Relaxed surfaces of LaZrPd6 (P4/mmm)

Miller indices refer to the conventional cell with roughly a = 4.1 Å, c = 8.3 Å. A slab's termination, or an adsorbate's site, needn't be the most stable one. Unless it was free, the lattice is the bulk crystal's, which may come from another functional.

A (001) slab (2 La, 12 Pd and 2 Zr atoms), relaxed in r2SCAN with the first 8 atoms held:
16
Lattice="4.099 0 0 0 4.099 0 0 0 29.8584" pbc="T T F"
Pd 2.05 0 11.65
Pd 0 2.05 11.65
La 0 0 13.836
Pd 2.05 2.05 13.836
Pd 2.05 0 16.022
Pd 0 2.05 16.022
Zr 0 0 17.937
Pd 2.05 2.05 17.937
Pd 2.05 0 7.89
Pd 0 2.05 7.89
Zr 0 0 9.687
Pd 2.05 2.05 9.728
Pd 2.05 0 19.845
Pd 0 2.05 19.845
Pd 2.05 2.05 21.756
La 0 0 22.202

A (112) slab (5 La, 30 Pd and 5 Zr atoms), relaxed in r2SCAN:
40
Lattice="5.7969 0 0 0 10.0439 0 0 0 25.2641" pbc="T T F"
La 0 6.706 7.62
Pd 1.458 4.037 7.916
Pd 4.338 4.037 7.916
Pd 2.898 6.775 7.949
Pd 0 1.607 7.991
Pd 1.463 9.293 8.015
Pd 4.334 9.293 8.015
Zr 2.898 1.636 8.111
Pd 1.449 2.399 10.248
Pd 4.348 2.399 10.248
La 2.898 5.045 10.222
Pd 0 5.082 10.205
Zr 0 10.023 10.221
Pd 1.423 7.63 10.322
Pd 4.374 7.63 10.322
Pd 2.898 10.024 10.31
Pd 1.441 0.726 12.576
Pd 4.356 0.726 12.576
La 0 3.352 12.632
Pd 2.898 3.352 12.632
Pd 0 8.374 12.632
Zr 2.898 8.374 12.632
Pd 1.441 5.979 12.688
Pd 4.356 5.979 12.688
Pd 1.423 9.119 14.942
Pd 4.374 9.119 14.942
La 2.898 1.66 15.042
Pd 1.449 4.306 15.016
Pd 4.348 4.306 15.016
Zr 0 6.726 15.044
Pd 2.898 6.724 14.954
Pd 0 1.623 15.059
Zr 2.898 5.068 17.154
Pd 1.463 7.455 17.249
Pd 4.334 7.455 17.249
Pd 1.458 2.668 17.348
Pd 4.338 2.668 17.348
Pd 0 5.098 17.273
Pd 2.898 9.973 17.315
La 0 -0.001 17.644

A (113) slab (12 La, 72 Pd and 12 Zr atoms), relaxed in r2SCAN:
96
Lattice="5.7969 0 0 0 23.9068 0 0 0 27.5731" pbc="T T F"
La 2.898 21.939 7.737
Pd 0 22.146 8.077
Pd 1.465 0.526 8.466
Pd 4.332 0.526 8.466
Pd 1.461 12.394 8.553
Pd 4.336 12.394 8.553
Pd 2.898 2.81 8.93
Pd 0 14.692 8.915
Zr 0 2.816 9.042
Zr 2.898 14.619 9.054
Pd 1.437 5.172 9.301
Pd 4.36 5.172 9.301
Pd 1.484 17.043 9.277
Pd 4.312 17.043 9.277
La 2.898 7.848 9.513
La 0 19.581 9.498
Pd 2.898 19.769 9.728
Pd 0 7.8 9.853
Pd 1.438 10.247 10.416
Pd 4.359 10.247 10.416
Pd 1.471 22.194 10.411
Pd 4.326 22.194 10.411
Zr 2.898 0.689 10.774
Zr 0 12.648 10.819
Pd 0 0.67 10.856
Pd 2.898 12.583 10.889
Pd 1.445 3.062 11.281
Pd 4.352 3.062 11.281
Pd 1.451 15.012 11.289
Pd 4.346 15.012 11.289
Pd 2.898 5.708 11.737
La 0 5.672 11.762
Pd 0 17.629 11.763
La 2.898 17.623 11.751
Pd 1.474 8.184 12.342
Pd 4.322 8.184 12.342
Pd 1.42 20.135 12.339
Pd 4.377 20.135 12.339
Pd 0 10.525 12.82
Zr 2.898 10.507 12.788
Zr 0 22.486 12.833
Pd 2.898 22.486 12.808
Pd 1.457 0.944 13.227
Pd 4.34 0.944 13.227
Pd 1.441 12.892 13.24
Pd 4.356 12.892 13.24
Pd 0 3.509 13.783
La 2.898 3.537 13.777
La 0 15.456 13.796
Pd 2.898 15.484 13.79
Pd 1.458 6.101 14.333
Pd 4.339 6.101 14.333
Pd 1.441 18.049 14.346
Pd 4.356 18.049 14.346
Zr 2.898 20.413 14.74
Zr 0 8.486 14.785
Pd 2.898 8.467 14.753
Pd 0 20.414 14.765
Pd 1.424 10.809 15.231
Pd 4.373 10.809 15.231
Pd 1.478 22.765 15.234
Pd 4.319 22.765 15.234
La 0 1.37 15.822
Pd 2.898 1.364 15.81
Pd 0 13.285 15.836
La 2.898 13.321 15.811
Pd 1.447 3.981 16.284
Pd 4.35 3.981 16.284
Pd 1.454 15.931 16.292
Pd 4.343 15.931 16.292
Pd 0 6.41 16.684
Pd 2.898 18.323 16.717
Zr 2.898 6.345 16.754
Zr 0 18.304 16.799
Pd 1.461 8.746 17.157
Pd 4.336 8.746 17.157
Pd 1.428 20.706 17.162
Pd 4.369 20.706 17.162
Pd 2.898 11.193 17.72
Pd 0 23.131 17.845
La 0 11.145 18.06
La 2.898 23.318 18.075
Pd 1.414 1.95 18.296
Pd 4.383 1.95 18.296
Pd 1.461 13.821 18.272
Pd 4.335 13.821 18.272
Zr 0 4.374 18.52
Zr 2.898 16.177 18.531
Pd 0 16.182 18.643
Pd 2.898 4.301 18.658
Pd 1.438 6.599 19.02
Pd 4.359 6.599 19.02
Pd 1.434 18.467 19.107
Pd 4.363 18.467 19.107
Pd 2.898 20.754 19.496
La 0 20.961 19.837

A (111) slab (8 La, 48 Pd and 8 Zr atoms), relaxed in r2SCAN:
64
Lattice="5.7969 0 0 0 17.3984 0 0 0 26.5713" pbc="T T F"
Pd 0 2.794 7.999
Zr 2.898 2.713 8.165
Pd 1.457 0.528 8.61
Pd 4.339 0.528 8.61
Pd 1.44 9.316 8.753
Pd 4.357 9.316 8.753
La 2.898 6.853 8.923
La 0 15.312 8.918
Pd 2.898 15.508 9.217
Pd 0 6.813 9.279
Pd 1.473 4.307 9.774
Pd 4.324 4.307 9.774
Pd 1.461 12.914 9.878
Pd 4.336 12.914 9.878
Zr 0 1.929 10.514
Pd 2.898 1.938 10.618
Zr 2.898 10.628 10.65
Pd 0 10.662 10.665
Pd 1.466 8.315 11.304
Pd 4.331 8.315 11.304
Pd 1.422 17.012 11.262
Pd 4.375 17.012 11.262
Pd 2.898 5.824 11.812
Pd 0 14.516 11.834
La 2.898 14.485 11.872
La 0 5.791 11.951
Pd 1.44 3.256 12.569
Pd 4.357 3.256 12.569
Pd 1.453 11.99 12.618
Pd 4.344 11.99 12.618
Zr 0 9.701 13.246
Zr 2.898 0.937 13.325
Pd 0 0.953 13.267
Pd 2.898 9.685 13.304
Pd 1.459 7.383 14.002
Pd 4.338 7.383 14.002
Pd 1.445 16.047 13.953
Pd 4.352 16.047 13.953
La 2.898 4.848 14.62
Pd 2.898 13.521 14.737
La 0 13.552 14.699
Pd 0 4.815 14.76
Pd 1.433 2.323 15.267
Pd 4.364 2.323 15.267
Pd 1.477 11.025 15.31
Pd 4.32 11.025 15.31
Zr 0 0.011 15.921
Pd 2.898 17.374 15.906
Pd 0 8.7 15.953
Zr 2.898 8.71 16.057
Pd 1.438 15.123 16.693
Pd 4.359 15.123 16.693
Pd 1.425 6.331 16.798
Pd 4.372 6.331 16.798
Pd 2.898 3.826 17.292
Pd 0 12.529 17.354
La 0 3.785 17.648
La 2.898 12.725 17.654
Pd 1.459 1.323 17.818
Pd 4.338 1.323 17.818
Pd 1.441 10.11 17.961
Pd 4.356 10.11 17.961
Zr 0 7.925 18.406
Pd 2.898 7.844 18.572

A (001) slab (8 La, 48 Pd and 8 Zr atoms), relaxed in r2SCAN:
64
Lattice="5.7969 0 0 0 11.5938 0 0 0 32.0443" pbc="T T F"
La 2.898 3.058 7.88
La 0 11.434 7.88
Pd 2.898 0.076 8.154
Pd 0 2.823 8.154
Pd 1.449 1.449 10.042
Pd 4.348 1.449 10.042
Pd 1.458 4.373 9.995
Pd 4.339 4.373 9.995
Pd 1.44 10.119 9.995
Pd 4.357 10.119 9.995
Pd 1.449 7.246 10.063
Pd 4.348 7.246 10.063
Pd 0 2.912 11.922
Zr 2.898 2.939 11.916
Pd 2.898 5.774 11.908
Zr 0 5.851 11.902
Zr 2.898 8.641 11.902
Pd 0 8.718 11.908
Zr 0 11.553 11.916
Pd 2.898 11.58 11.922
Pd 1.449 1.449 13.828
Pd 4.348 1.449 13.828
Pd 1.444 4.355 13.841
Pd 4.353 4.355 13.841
Pd 1.449 7.246 13.847
Pd 4.348 7.246 13.847
Pd 1.454 10.137 13.841
Pd 4.343 10.137 13.841
Pd 2.898 0.002 16.012
Pd 0 2.897 16.012
La 2.898 2.9 16.011
La 0 5.795 16.033
Pd 2.898 5.799 16.032
Pd 0 8.694 16.032
La 2.898 8.697 16.033
La 0 11.592 16.011
Pd 1.449 1.449 18.198
Pd 4.348 1.449 18.198
Pd 1.454 4.34 18.204
Pd 4.343 4.34 18.204
Pd 1.449 7.246 18.216
Pd 4.348 7.246 18.216
Pd 1.444 10.152 18.204
Pd 4.353 10.152 18.204
Zr 0 0.054 20.142
Zr 2.898 2.844 20.142
Pd 0 2.921 20.136
Zr 0 5.757 20.128
Pd 2.898 5.783 20.122
Pd 0 8.709 20.122
Zr 2.898 8.736 20.128
Pd 2.898 11.571 20.136
Pd 1.449 1.449 21.981
Pd 4.348 1.449 21.981
Pd 1.44 4.322 22.05
Pd 4.357 4.322 22.05
Pd 1.449 7.246 22.003
Pd 4.348 7.246 22.003
Pd 1.458 10.17 22.05
Pd 4.339 10.17 22.05
Pd 2.898 5.873 23.89
Pd 0 8.619 23.89
La 0 5.637 24.164
La 2.898 8.855 24.164
